Relaxed crystal structures

Ba4NiSbO8 (Cmmm), relaxed in r2SCAN+U:
{"group": "Cmmm", "cell": {"a": 5.777, "b": 13.108, "c": 5.766}, "sites": [["Ba", "4i", 0, 0.3546, 0], ["Ba", "4j", 0, 0.1424, 0.5], ["Ni", "2a", 0, 0, 0], ["Sb", "2c", 0.5, 0, 0.5], ["O", "4i", 0, 0.1487, 0], ["O", "4j", 0, 0.3473, 0.5], ["O", "8o", 0.2557, 0, 0.2549]]}

BaNiO2 (Fdd2), relaxed in r2SCAN+U:
{"group": "Fdd2", "cell": {"a": 8.984, "b": 7.806, "c": 7.027}, "sites": [["Ba", "8a", 0, 0, 0.5], ["Ni", "8a", 0, 0, -0.0193], ["O", "16b", 0.2073, 0.0455, 0.0703]]}

Ni2O3 (Fddd), relaxed in r2SCAN+U:
{"group": "Fddd", "origin": 2, "cell": {"a": 5.686, "b": 8.053, "c": 16.882}, "sites": [["Ni", "8a", 0.125, 0.125, 0.125], ["Ni", "8b", 0.125, 0.125, 0.625], ["Ni", "16g", 0.125, 0.125, 0.2935], ["O", "16f", 0.125, 0.3599, 0.125], ["O", "32h", 0.1038, 0.3593, 0.2975]]}

Ni5SbO8 (Immm), relaxed in r2SCAN+U:
{"group": "Immm", "cell": {"a": 5.947, "b": 5.971, "c": 8.392}, "sites": [["Ni", "2a", 0, 0, 0], ["Ni", "8k", 0.25, 0.25, 0.25], ["Sb", "2d", 0.5, 0, 0.5], ["O", "4i", 0, 0, 0.2237], ["O", "4j", 0.5, 0, 0.2625], ["O", "8n", 0.2234, 0.2547, 0]]}

Ni4Sb2O9 (Cc), relaxed in r2SCAN+U:
{"group": "Cc", "cell": {"a": 9.713, "b": 5.147, "c": 12.782, "beta": 93.42}, "sites": [["Ni", "4a", 0, 0.0004, 0], ["Sb", "4a", 0.674, 0.0089, 0.3344], ["Sb", "4a", 0.34, -0.0108, 0.6602], ["Ni", "4a", 0.6081, 0.0035, 0.0916], ["Ni", "4a", 0.2689, -0.0016, 0.4336], ["Ni", "4a", 0.9476, -0.002, 0.7669], ["O", "4a", 0.9178, 0.3493, 0.0361], ["O", "4a", 0.5884, 0.3371, 0.3643], ["O", "4a", 0.2573, 0.3344, 0.698], ["O", "4a", 0.8511, 0.8539, 0.8968], ["O", "4a", 0.5259, 0.8608, 0.2363], ["O", "4a", 0.1896, 0.8527, 0.5702], ["O", "4a", 0.9702, 0.7987, 0.134], ["O", "4a", 0.6369, 0.8069, 0.4574], ["O", "4a", 0.2998, 0.8033, 0.7935]]}
